Relaxed structures from a DFT study of these cases:
- the reaction O-H* + Hf(NMe2)4 → O-Hf(NMe2)3* + HNMe2 (Hf(NMe2)4 = tetrakis(dimethylamido)hafnium) at a full inhibitor layer of acetic acid (bound by AcOH + OH* → C2H3O2* + H2O; 3.4 per nm²), less one molecule per cell, on amorphous SiO2 with 4.1 OH per nm²
- tetrakis(dimethylamido)hafnium adsorbed on a full inhibitor layer of acetic acid (bound by AcOH + OH* → C2H3O2* + H2O; 3.4 per nm²), less one molecule per cell, on amorphous SiO2 with 4.1 OH per nm²
- the reaction [C2H3O2]* + Hf(NMe2)4 → NMe2* + [C2H3O2]Hf(NMe2)3 (Hf(NMe2)4 = tetrakis(dimethylamido)hafnium) at a full inhibitor layer of acetic acid (bound by AcOH + OH* → C2H3O2* + H2O; 3.4 per nm²), less one molecule per cell, on amorphous SiO2 with 4.1 OH per nm²
- tetrakis(dimethylamido)hafnium adsorbed on a full inhibitor layer of acetic acid (bound by AcOH + OH* → C2H3O2* + H2O; 3.4 per nm²) on amorphous SiO2 with 4.1 OH per nm²
- the reaction [C2H3O2]* + Hf(NMe2)4 → NMe2* + [C2H3O2]Hf(NMe2)3 (Hf(NMe2)4 = tetrakis(dimethylamido)hafnium) at a full inhibitor layer of acetic acid (bound by AcOH + OH* → C2H3O2* + H2O; 3.4 per nm²) on amorphous SiO2 with 4.1 OH per nm²
- the reaction O-H* + Hf(NMe2)4 → O-Hf(NMe2)3* + HNMe2 (Hf(NMe2)4 = tetrakis(dimethylamido)hafnium) at a full inhibitor layer of acetic acid (bound by AcOH + OH* → C2H3O2* + H2O; 3.4 per nm²) on amorphous SiO2 with 4.1 OH per nm²

They can include metastable forms and reference structures, such as a clean host or a free molecule. Learned potentials proposed many of the starting structures, and made any amorphous part.

A slab (C8H20O64Si29), relaxed in r2SCAN+rVV10 with the first 34 atoms held:
121
Lattice="12.0481 0 0 -0.1842 12.0409 0 0 0 27.5" pbc="T T F"
H 6.495 8.504 6
H 1.397 2.37 6.221
H 5.891 4.253 6.189
H 11.44 11.547 6.235
O 0.269 11.591 6.618
O 0.771 2.226 6.933
O 8.161 3.645 7.092
H 10.633 4.226 7.212
Si 6.606 3.958 7.436
Si 6.571 8.685 7.449
Si 0.771 0.764 7.654
O 7.192 10.182 7.743
H 2.94 4.14 7.884
Si 9.444 3.98 8.027
O 5.941 2.668 8.148
O 7.549 7.546 8.092
O 5.076 8.57 8.086
O 2.237 0.405 8.21
O 6.488 5.182 8.481
O 9.145 0.083 8.704
O 11.695 0.874 8.784
O 9.067 5.368 8.81
O 3.884 10.753 8.875
O 9.703 2.679 8.951
Si 7.654 6.183 8.968
Si 7.948 10.878 9
Si 3.326 0.06 9.347
Si 10.2 1.178 9.301
Si 4.285 9.267 9.312
O 8.806 9.659 9.647
O 2.968 8.441 9.835
O 6.863 11.426 10.101
O 5.329 9.28 10.562
O 2.308 11.819 10.685
Si 3 4.298 9.326
O 3.006 5.893 9.468
O 4.472 1.163 9.663
Si 5.351 2.522 9.655
O 4.367 3.747 9.987
O 1.789 3.578 10.127
O 7.315 6.459 10.523
Si 2.845 7.023 10.58
O 6.539 2.662 10.758
O 10.339 1.102 10.906
Si 9.201 9.485 11.218
O 1.411 6.778 11.296
O 10.685 10.015 11.494
O 11.742 3.28 11.568
O 4.134 7.039 11.585
Si 1.313 3.313 11.657
O 9.008 7.974 11.743
Si 7.106 11.491 11.712
O 9.047 3.182 11.757
Si 10.459 2.369 11.924
Si 4.971 8.405 11.92
Si 7.599 2.474 11.96
Si 7.671 7.085 11.962
Si 2.006 0.291 12.133
O 7.897 0.893 12.052
O 8.194 10.384 12.094
O 1.97 1.922 12.207
O 0.324 11.814 12.354
O 6.408 7.961 12.522
O 1.763 4.569 12.606
Si 1.228 6.102 12.774
Si 11.417 10.61 12.806
O 5.881 11.268 12.752
O 4 9.256 12.89
O 7.975 5.938 13.048
O 2.752 11.618 13.254
O 10.734 1.82 13.408
O 7.044 2.869 13.44
O 11.762 6.065 13.383
O 0.217 9.355 13.365
O 1.967 7.234 13.692
O 10.375 11.259 13.884
Si 3.355 10.286 13.965
H 5.613 4.806 14.074
H 5.175 6.49 14.283
Si 1.15 8.48 14.36
Si 5.89 11.384 14.392
Si 10.245 0.711 14.473
Si 8.558 5.7 14.532
O 9.199 4.219 14.572
O 8.675 1.043 14.73
Si 7.332 1.93 14.743
O 6.106 0.89 14.809
C 5.221 5.526 14.794
Si 11.308 6.487 14.895
O 9.726 6.785 14.883
O 2.267 9.515 14.893
O 7.152 10.486 14.95
O 4.53 10.752 14.957
H 4.225 5.239 15.12
H 9.505 3.882 15.434
O 0.106 7.785 15.402
O 1.633 4.999 15.481
O 7.439 5.941 15.695
H 9.436 9.561 15.708
O 11.02 0.831 15.885
O 11.517 5.252 15.989
C 6.127 5.646 15.975
O 7.208 2.813 16.128
C 0.684 4.667 16.15
C 7.647 10.581 16.222
H 8.209 8.551 16.444
H 10.594 1.436 16.506
C 8.675 9.538 16.489
H 0.569 2.634 16.654
O 9.273 2.914 16.996
O 7.27 11.426 16.993
O 5.793 5.552 17.121
C 8.066 2.892 17.162
C 0.693 3.587 17.177
H 9.12 9.695 17.466
H 1.661 3.568 17.671
H 11.928 3.699 17.889
H 6.717 3.856 18.449
C 7.38 2.988 18.472
H 6.757 2.102 18.606
H 8.107 3.074 19.273

A slab (C8H20O64Si29), relaxed in r2SCAN+rVV10 with the first 34 atoms held:
121
Lattice="12.0481 0 0 -0.1842 12.0409 0 0 0 27.5" pbc="T T F"
H 6.495 8.504 6
H 1.397 2.37 6.221
H 5.891 4.253 6.189
H 11.44 11.547 6.235
O 0.269 11.591 6.618
O 0.771 2.226 6.933
O 8.161 3.645 7.092
H 10.633 4.226 7.212
Si 6.606 3.958 7.436
Si 6.571 8.685 7.449
Si 0.771 0.764 7.654
O 7.192 10.182 7.743
H 2.94 4.14 7.884
Si 9.444 3.98 8.027
O 5.941 2.668 8.148
O 7.549 7.546 8.092
O 5.076 8.57 8.086
O 2.237 0.405 8.21
O 6.488 5.182 8.481
O 9.145 0.083 8.704
O 11.695 0.874 8.784
O 9.067 5.368 8.81
O 3.884 10.753 8.875
O 9.703 2.679 8.951
Si 7.654 6.183 8.968
Si 7.948 10.878 9
Si 3.326 0.06 9.347
Si 10.2 1.178 9.301
Si 4.285 9.267 9.312
O 8.806 9.659 9.647
O 2.968 8.441 9.835
O 6.863 11.426 10.101
O 5.329 9.28 10.562
O 2.308 11.819 10.685
Si 3.009 4.296 9.327
O 3.027 5.892 9.45
O 4.469 1.162 9.657
Si 5.353 2.515 9.655
O 4.373 3.743 9.99
O 1.795 3.601 10.146
O 7.314 6.457 10.521
Si 2.862 7.019 10.562
O 6.531 2.631 10.766
O 10.322 1.095 10.905
O 1.41 6.793 11.25
Si 9.199 9.484 11.219
O 11.718 3.276 11.524
O 10.673 10.027 11.519
O 4.139 7.027 11.576
O 9.02 3.179 11.747
Si 1.284 3.311 11.659
O 9.016 7.968 11.736
Si 7.097 11.478 11.713
Si 10.436 2.374 11.91
Si 4.975 8.396 11.919
Si 7.584 2.455 11.976
Si 7.68 7.08 11.959
Si 1.992 0.285 12.135
O 7.89 0.873 12.09
O 8.176 10.364 12.093
O 1.951 1.921 12.206
O 0.309 11.816 12.363
O 6.409 7.942 12.522
O 1.679 4.581 12.627
Si 1.155 6.125 12.705
O 5.859 11.235 12.733
Si 11.382 10.636 12.84
O 3.98 9.23 12.88
O 8.002 5.927 13.035
O 11.67 6.166 13.257
O 2.733 11.594 13.254
O 10.712 1.86 13.397
O 0.176 9.372 13.41
O 7.033 2.853 13.451
O 1.903 7.18 13.706
H 5.563 5.752 13.816
O 10.335 11.303 13.899
Si 3.342 10.261 13.96
Si 1.111 8.463 14.367
Si 5.891 11.342 14.374
Si 10.289 0.773 14.511
Si 8.512 5.677 14.544
O 9.107 4.188 14.668
H 4.941 4.354 14.71
O 6.144 0.841 14.785
Si 7.33 1.928 14.768
C 5.149 5.425 14.765
Si 11.289 6.449 14.824
O 8.727 1.123 14.852
O 9.708 6.722 14.939
O 2.262 9.466 14.885
O 7.166 10.443 14.907
O 4.525 10.723 14.944
H 4.202 5.93 14.956
O 0.071 7.738 15.399
H 9.227 3.863 15.596
O 11.775 5.086 15.595
O 7.355 5.999 15.65
H 9.464 9.63 15.716
O 11.207 0.864 15.819
C 6.059 5.661 15.933
O 7.044 2.817 16.119
H 11.424 1.727 16.213
C 7.59 10.508 16.208
H 8.292 8.526 16.412
C 8.69 9.542 16.479
C 11.687 4.545 16.836
O 11.914 3.374 16.985
O 7.094 11.266 16.999
O 5.718 5.59 17.078
C 7.779 3.017 17.231
O 8.941 3.363 17.167
H 9.098 9.716 17.47
H 10.301 5.879 17.728
C 11.307 5.497 17.923
H -0.061 6.35 17.929
H 6.608 1.79 18.478
C 7.012 2.805 18.482
H 6.169 3.499 18.489
H 11.318 4.988 18.882
H 7.649 2.967 19.346

A slab (C14H37HfN3O64Si29), relaxed in r2SCAN+rVV10 with the first 34 atoms held:
148
Lattice="12.0481 0 0 -0.1842 12.0409 0 0 0 30" pbc="T T F"
H 6.495 8.504 6
H 1.397 2.37 6.221
H 5.891 4.253 6.189
H 11.44 11.547 6.235
O 0.269 11.591 6.618
O 0.771 2.226 6.933
O 8.161 3.645 7.092
H 10.633 4.226 7.212
Si 6.606 3.958 7.436
Si 6.571 8.685 7.449
Si 0.771 0.764 7.654
O 7.192 10.182 7.744
H 2.94 4.14 7.884
Si 9.444 3.98 8.027
O 5.941 2.668 8.148
O 7.549 7.546 8.092
O 5.076 8.57 8.086
O 2.237 0.405 8.21
O 6.488 5.182 8.481
O 9.145 0.083 8.704
O 11.695 0.874 8.784
O 9.067 5.368 8.81
O 3.884 10.753 8.875
O 9.703 2.679 8.951
Si 7.654 6.183 8.968
Si 7.948 10.878 9.001
Si 3.326 0.06 9.346
Si 10.2 1.178 9.301
Si 4.285 9.267 9.312
O 8.806 9.659 9.647
O 2.968 8.441 9.835
O 6.863 11.426 10.101
O 5.329 9.28 10.562
O 2.308 11.819 10.685
Si 3.015 4.297 9.325
O 3.058 5.894 9.444
O 4.474 1.157 9.657
Si 5.357 2.511 9.657
O 4.371 3.734 9.994
O 1.789 3.619 10.138
O 7.306 6.464 10.517
Si 2.87 7.016 10.555
O 6.533 2.631 10.77
O 10.323 1.09 10.903
O 1.411 6.777 11.221
Si 9.189 9.491 11.225
O 11.714 3.268 11.522
O 10.653 10.047 11.538
Si 1.278 3.31 11.647
O 4.134 7.035 11.586
O 9.016 7.97 11.734
Si 7.088 11.481 11.716
O 9.027 3.171 11.751
Si 10.439 2.357 11.922
Si 4.976 8.402 11.925
Si 7.59 2.45 11.978
Si 7.679 7.084 11.952
Si 1.983 0.284 12.129
O 7.897 0.87 12.083
O 8.148 10.35 12.099
O 1.953 1.922 12.185
O 0.299 11.824 12.36
O 6.409 7.937 12.528
O 1.675 4.576 12.623
Si 1.15 6.12 12.678
O 5.847 11.269 12.74
O 3.998 9.244 12.894
Si 11.372 10.65 12.858
O 8.006 5.914 13.009
O 11.658 6.163 13.214
O 2.716 11.591 13.25
O 10.726 1.842 13.403
O 0.176 9.375 13.395
O 7.036 2.847 13.455
H 5.622 5.415 13.619
O 1.893 7.176 13.68
O 10.354 11.311 13.941
Si 3.334 10.27 13.967
Si 1.109 8.463 14.346
Si 5.872 11.366 14.383
Si 8.524 5.619 14.503
Si 10.308 0.791 14.567
O 9.171 4.151 14.58
C 5.161 5.402 14.604
H 4.169 5.847 14.57
O 6.138 0.862 14.815
O 8.722 1.11 14.84
H 3.413 1.815 14.836
Si 7.344 1.928 14.776
H 1.683 2.189 14.827
Si 11.284 6.444 14.777
H 5.075 4.353 14.901
O 9.703 6.677 14.931
O 2.261 9.454 14.877
O 7.104 10.42 14.921
O 4.494 10.772 14.956
C 2.608 2.303 15.405
H 2.826 3.383 15.44
O 0.063 7.721 15.366
H 9.338 3.794 15.485
O 11.812 5.079 15.542
O 7.336 5.859 15.596
C 5.985 6.109 15.631
H 9.088 9.081 15.826
O 11.148 1.015 15.879
O 7.066 2.836 16.129
C 7.471 10.398 16.242
O 5.553 6.804 16.504
H 7.649 8.317 16.494
C 8.292 9.199 16.56
N 2.459 1.744 16.731
C 11.748 4.589 16.783
H 11.497 9.473 16.933
O 0.058 3.448 16.97
O 7.129 11.259 17.011
H 4.499 1.313 17.078
O 9.027 3.365 17.077
C 7.831 3.172 17.176
H 10.512 10.92 17.206
Hf 0.586 1.185 17.263
C 3.661 1.873 17.519
H 1.856 9.57 17.505
N 0.516 11.206 17.523
H 3.977 2.928 17.592
H 10.253 5.869 17.581
H 8.696 9.28 17.565
C 11.387 10.37 17.559
C 11.251 5.51 17.844
H 11.907 6.383 17.901
H 2.573 11.122 17.935
C 1.674 10.512 18.042
H 6.312 4.113 18.296
C 7.053 3.322 18.434
H 3.496 1.501 18.533
H 6.506 2.4 18.636
H 11.164 10.013 18.581
H 11.217 4.996 18.799
H 1.287 3.499 19.135
H 1.555 10.261 19.109
N 0.439 1.576 19.28
H 7.714 3.569 19.259
C 0.826 2.838 19.872
H 11.537 11.757 19.878
C 11.983 0.685 20.302
H -0.028 3.371 20.324
H 1.56 2.685 20.679
H 11.085 1.093 20.793
H 0.68 0.518 21.095

A slab (C8H20O64Si29), relaxed in r2SCAN+rVV10 with the first 34 atoms held:
121
Lattice="12.0481 0 0 -0.1842 12.0409 0 0 0 27.5" pbc="T T F"
H 6.495 8.504 6
H 1.397 2.37 6.221
H 5.891 4.253 6.189
H 11.44 11.547 6.235
O 0.269 11.591 6.618
O 0.771 2.226 6.933
O 8.161 3.645 7.092
H 10.633 4.226 7.212
Si 6.606 3.958 7.436
Si 6.571 8.685 7.449
Si 0.771 0.764 7.654
O 7.192 10.182 7.743
H 2.94 4.14 7.884
Si 9.444 3.98 8.027
O 5.941 2.668 8.148
O 7.549 7.546 8.092
O 5.076 8.57 8.086
O 2.237 0.405 8.21
O 6.488 5.182 8.481
O 9.145 0.083 8.704
O 11.695 0.874 8.784
O 9.067 5.368 8.81
O 3.884 10.753 8.875
O 9.703 2.679 8.951
Si 7.654 6.183 8.968
Si 7.948 10.878 9
Si 3.326 0.06 9.347
Si 10.2 1.178 9.301
Si 4.285 9.267 9.312
O 8.806 9.659 9.647
O 2.968 8.441 9.835
O 6.863 11.426 10.101
O 5.329 9.28 10.562
O 2.308 11.819 10.685
Si 3.007 4.298 9.332
O 3.013 5.893 9.472
O 4.477 1.163 9.666
Si 5.362 2.52 9.663
O 4.375 3.744 9.991
O 1.796 3.599 10.155
O 7.302 6.468 10.516
Si 2.854 7.025 10.583
O 6.551 2.669 10.777
O 10.325 1.074 10.903
Si 9.206 9.479 11.214
O 1.418 6.794 11.299
O 10.695 10.001 11.47
O 11.742 3.234 11.573
O 4.139 7.04 11.588
Si 1.312 3.307 11.678
O 9.007 7.967 11.733
Si 7.103 11.471 11.715
Si 10.484 2.302 11.946
O 9.071 3.154 11.863
Si 4.964 8.416 11.923
O 7.907 0.872 12.029
Si 7.594 2.441 11.993
Si 7.657 7.099 11.955
Si 2.007 0.289 12.135
O 8.199 10.373 12.093
O 1.989 1.923 12.218
O 0.314 11.83 12.32
O 6.404 7.983 12.521
O 1.703 4.572 12.647
Si 1.175 6.115 12.758
Si 11.445 10.594 12.774
O 5.884 11.262 12.761
O 3.972 9.256 12.876
O 7.929 5.946 13.037
O 11.699 6.127 13.327
O 0.304 9.352 13.271
O 2.732 11.609 13.265
O 10.751 1.769 13.432
O 7.072 2.818 13.486
H 9.275 3.889 13.703
O 1.932 7.16 13.76
O 10.409 11.206 13.871
H 5.267 6.225 13.955
Si 3.343 10.277 13.972
H 5.616 4.526 14.203
Si 1.14 8.476 14.351
Si 5.898 11.35 14.411
Si 10.257 0.643 14.496
Si 8.511 5.737 14.536
O 9.199 4.268 14.589
O 8.677 0.961 14.692
C 5.218 5.418 14.687
Si 7.356 1.876 14.808
O 9.672 6.831 14.845
O 6.116 0.851 14.851
Si 11.251 6.529 14.86
O 2.266 9.489 14.898
O 7.151 10.424 14.937
H 4.187 5.261 14.988
O 4.524 10.73 14.956
O 0.023 7.855 15.352
O 7.378 5.958 15.674
O 11.747 5.278 15.799
H 9.41 9.502 15.753
O 10.996 0.757 15.915
C 6.032 5.779 15.887
O 7.267 2.813 16.144
C 7.592 10.493 16.239
H 8.191 8.482 16.488
C 8.64 9.477 16.523
H 10.461 1.254 16.56
H 0.096 2.948 16.85
C 11.158 4.824 16.947
O 5.601 5.944 16.99
O 7.144 11.299 17.009
C 8.071 2.832 17.25
O 9.13 2.259 17.29
O 10.125 5.284 17.355
H 9.067 9.649 17.506
C 11.964 3.741 17.577
H 0.89 4.143 17.861
H 7.52 4.696 18.055
C 7.49 3.645 18.347
H 11.445 3.349 18.445
H 6.442 3.385 18.496
H 8.068 3.502 19.253

A slab (C16H44HfN4O64Si29), relaxed in r2SCAN+rVV10 with the first 34 atoms held:
158
Lattice="12.0481 0 0 -0.1842 12.0409 0 0 0 30" pbc="T T F"
H 6.495 8.504 6
H 1.397 2.37 6.221
H 5.891 4.253 6.189
H 11.44 11.547 6.236
O 0.269 11.591 6.618
O 0.771 2.226 6.933
O 8.161 3.645 7.092
H 10.633 4.226 7.212
Si 6.606 3.958 7.436
Si 6.571 8.685 7.449
Si 0.771 0.764 7.654
O 7.192 10.182 7.744
H 2.94 4.14 7.884
Si 9.444 3.98 8.027
O 5.941 2.668 8.148
O 7.549 7.546 8.092
O 5.076 8.57 8.086
O 2.237 0.405 8.21
O 6.488 5.182 8.481
O 9.145 0.083 8.704
O 11.695 0.874 8.784
O 9.067 5.368 8.81
O 3.884 10.753 8.875
O 9.703 2.679 8.951
Si 7.654 6.183 8.968
Si 7.948 10.878 9.001
Si 3.326 0.06 9.346
Si 10.2 1.178 9.301
Si 4.285 9.267 9.312
O 8.806 9.659 9.647
O 2.968 8.441 9.835
O 6.863 11.426 10.101
O 5.329 9.28 10.562
O 2.308 11.819 10.685
Si 3.005 4.302 9.333
O 3.009 5.896 9.483
O 4.478 1.163 9.667
Si 5.362 2.521 9.665
O 4.373 3.744 9.99
O 1.791 3.602 10.152
O 7.313 6.465 10.523
Si 2.849 7.029 10.594
O 6.547 2.672 10.788
O 10.329 1.073 10.901
Si 9.219 9.478 11.207
O 1.419 6.797 11.32
O 10.713 10.004 11.419
O 11.75 3.237 11.592
O 4.138 7.045 11.596
Si 1.321 3.319 11.68
O 9.015 7.969 11.734
Si 7.111 11.463 11.715
Si 10.492 2.295 11.948
O 9.077 3.149 11.861
Si 4.963 8.421 11.926
O 7.905 0.868 12.031
Si 7.599 2.437 11.997
Si 7.66 7.11 11.96
Si 2.016 0.305 12.131
O 8.219 10.376 12.09
O 2.003 1.937 12.217
O 0.323 11.846 12.312
O 6.405 7.994 12.52
O 1.729 4.578 12.646
Si 11.47 10.582 12.725
Si 1.184 6.118 12.785
O 5.901 11.238 12.769
O 3.972 9.268 12.876
O 7.923 5.975 13.068
O 0.35 9.344 13.178
O 2.757 11.644 13.258
O 10.753 1.743 13.426
O 11.715 6.097 13.364
O 7.104 2.805 13.504
H 9.281 3.89 13.644
O 1.938 7.176 13.778
O 10.42 11.161 13.824
Si 3.342 10.299 13.963
H 5.594 4.597 14.202
H 5.354 6.333 14.199
Si 1.131 8.503 14.325
Si 5.91 11.33 14.416
Si 10.291 0.589 14.475
O 9.247 4.264 14.535
Si 8.577 5.736 14.53
H 0.014 3.773 14.633
O 8.711 0.903 14.697
O 6.15 0.833 14.848
Si 7.406 1.841 14.809
C 5.279 5.441 14.822
Si 11.314 6.515 14.922
O 9.707 6.833 14.88
O 2.236 9.542 14.872
O 7.152 10.398 14.96
O 4.522 10.738 14.959
H 4.258 5.296 15.165
O -0.017 7.95 15.317
H 3.331 2.455 15.55
C 0.02 3.951 15.707
O 7.482 5.867 15.742
H 9.546 9.738 15.807
O 11.089 0.634 15.865
N 11.85 5.356 16
C 6.192 5.561 15.995
H 0.99 3.644 16.107
H 4.057 7.921 16.149
O 7.351 2.737 16.173
H 11.283 3.335 16.15
C 7.617 10.509 16.249
H 8.402 8.542 16.369
H 10.676 1.223 16.517
C 8.738 9.569 16.521
C 3.416 2.176 16.6
H 4.215 1.452 16.745
H 2.471 1.712 16.896
H 2.664 7.232 17.013
O 7.143 11.3 17.021
O 9.349 2.328 17.138
O 3.126 4.511 17.113
C 3.52 7.915 17.116
C 8.203 2.687 17.248
O 5.86 5.425 17.15
H 6.109 8.352 17.34
H 3.115 8.927 17.256
C 3.638 3.389 17.447
C 11.82 5.644 17.43
H 9.093 9.705 17.538
H 11.672 6.712 17.6
H 11.005 5.1 17.926
H 0.72 5.362 17.896
N 4.379 7.524 18.21
C 5.538 8.375 18.287
H 7.336 4.195 18.449
C 7.559 3.127 18.503
O 4.323 3.331 18.507
H 5.269 9.426 18.464
H 6.594 2.632 18.614
Hf 4.057 5.606 18.827
H 6.209 8.05 19.083
H 8.214 2.921 19.343
H 1.889 7.901 19.508
N 2.294 5.871 19.807
H 0.457 6.918 19.882
C 1.528 7.057 20.098
H 0.787 4.448 20.266
H 2.448 3.849 20.38
N 5.281 5.325 20.433
H 5.714 3.279 20.51
C 1.814 4.725 20.554
H 4.748 7.329 20.845
C 5.84 4.179 21.107
H 1.6 7.335 21.162
H 6.912 4.308 21.322
C 5.261 6.482 21.313
H 1.809 4.916 21.638
H 6.277 6.817 21.57
H 5.344 4.009 22.076
H 4.735 6.263 22.255

A slab (C8H23NO62Si29), relaxed in r2SCAN+rVV10 with the first 34 atoms held:
123
Lattice="12.0481 0 0 -0.1842 12.0409 0 0 0 30" pbc="T T F"
H 6.495 8.504 6
H 1.397 2.37 6.221
H 5.891 4.253 6.189
H 11.44 11.547 6.235
O 0.269 11.591 6.618
O 0.771 2.226 6.933
O 8.161 3.645 7.092
H 10.633 4.226 7.212
Si 6.606 3.958 7.436
Si 6.571 8.685 7.449
Si 0.771 0.764 7.654
O 7.192 10.182 7.744
H 2.94 4.14 7.884
Si 9.444 3.98 8.027
O 5.941 2.668 8.148
O 7.549 7.546 8.092
O 5.076 8.57 8.086
O 2.237 0.405 8.21
O 6.488 5.182 8.481
O 9.145 0.083 8.704
O 11.695 0.874 8.784
O 9.067 5.368 8.81
O 3.884 10.753 8.875
O 9.703 2.679 8.951
Si 7.654 6.183 8.968
Si 7.948 10.878 9.001
Si 3.326 0.06 9.346
Si 10.2 1.178 9.301
Si 4.285 9.267 9.312
O 8.806 9.659 9.647
O 2.968 8.441 9.835
O 6.863 11.426 10.101
O 5.329 9.28 10.562
O 2.308 11.819 10.685
Si 3.003 4.3 9.333
O 3.003 5.894 9.479
O 4.476 1.164 9.666
Si 5.36 2.522 9.662
O 4.373 3.745 9.99
O 1.792 3.595 10.153
O 7.316 6.462 10.523
Si 2.847 7.028 10.591
O 6.552 2.673 10.775
O 10.326 1.074 10.902
Si 9.217 9.484 11.21
O 1.413 6.796 11.313
O 10.706 10.01 11.45
O 11.751 3.23 11.594
O 4.138 7.041 11.589
Si 1.323 3.31 11.681
O 9.018 7.974 11.731
Si 7.107 11.469 11.713
Si 10.488 2.296 11.949
O 9.075 3.152 11.86
Si 4.966 8.415 11.923
O 7.903 0.873 12.031
Si 7.596 2.443 11.989
Si 7.669 7.106 11.958
Si 2.012 0.295 12.135
O 8.211 10.379 12.092
O 2.006 1.929 12.219
O 0.314 11.851 12.318
O 6.409 7.985 12.516
O 1.725 4.575 12.643
Si 1.175 6.114 12.776
Si 11.456 10.598 12.756
O 5.889 11.25 12.758
O 3.977 9.256 12.879
O 7.957 5.975 13.061
O 0.338 9.369 13.233
O 2.739 11.613 13.261
O 10.742 1.753 13.434
O 11.708 6.088 13.362
O 7.078 2.824 13.483
H 9.266 3.877 13.678
O 1.928 7.173 13.768
O 10.407 11.19 13.853
Si 3.344 10.279 13.971
H 5.668 4.654 14.129
H 5.281 6.364 14.086
Si 1.134 8.495 14.345
Si 5.897 11.35 14.404
Si 10.254 0.619 14.492
Si 8.566 5.736 14.544
H 11.947 3.735 14.615
O 9.217 4.252 14.568
O 8.677 0.952 14.696
C 5.269 5.477 14.721
O 6.115 0.852 14.831
Si 7.359 1.873 14.798
Si 11.332 6.492 14.931
O 9.729 6.796 14.915
O 2.266 9.501 14.899
O 7.15 10.429 14.944
H 4.248 5.267 15.028
O 4.526 10.731 14.955
O -0.002 7.922 15.339
C 0.026 3.917 15.679
O 7.447 5.919 15.713
H 9.426 9.517 15.733
O 11.003 0.69 15.908
C 6.108 5.725 15.932
H 1.023 3.567 15.974
N 11.932 5.329 15.983
O 7.26 2.784 16.15
H 11.327 3.324 16.211
C 7.616 10.52 16.233
H 10.542 1.254 16.549
H 8.213 8.509 16.495
C 8.666 9.503 16.514
O 7.189 11.341 17.001
O 5.694 5.799 17.053
O 9.196 2.384 17.237
C 8.06 2.788 17.255
C 0.048 5.619 17.401
H 9.107 9.69 17.488
H -0.061 6.686 17.595
H 1.046 5.316 17.736
H 11.357 5.077 18.003
H 7.041 4.373 18.23
C 7.362 3.35 18.44
H 6.455 2.772 18.624
H 8.017 3.317 19.304

A molecule (C8H21HfN3O2), relaxed in r2SCAN+rVV10:
35
C8H21HfN3O2
C -1.519 -0.831 -3.905
C -0.969 -0.563 -2.545
O -0.513 0.585 -2.238
O -0.967 -1.47 -1.656
H -1.174 -0.084 -4.615
H -2.609 -0.785 -3.848
H -1.25 -1.835 -4.227
Hf -0.065 -0.059 -0.167
C 3.021 -0.379 0.262
N 1.915 0.401 -0.25
C 2.371 1.659 -0.808
H 3.555 0.149 1.067
H 2.669 -1.333 0.657
H 3.756 -0.593 -0.527
H 2.863 2.289 -0.052
H 1.538 2.229 -1.228
H 3.093 1.496 -1.621
C -1.183 2.753 0.212
N -1.192 1.391 0.709
C -2.013 1.274 1.896
H -0.606 2.83 -0.713
H -0.751 3.454 0.941
H -2.201 3.1 -0.015
H -2.034 0.242 2.251
H -1.641 1.91 2.714
H -3.049 1.581 1.695
C 0.378 -1.257 2.4
N -0.165 -1.625 1.104
C -0.621 -2.992 1.064
H 0.717 -0.212 2.401
H -0.368 -1.355 3.201
H 1.246 -1.876 2.672
H -1.018 -3.225 0.078
H 0.196 -3.695 1.284
H -1.41 -3.175 1.808
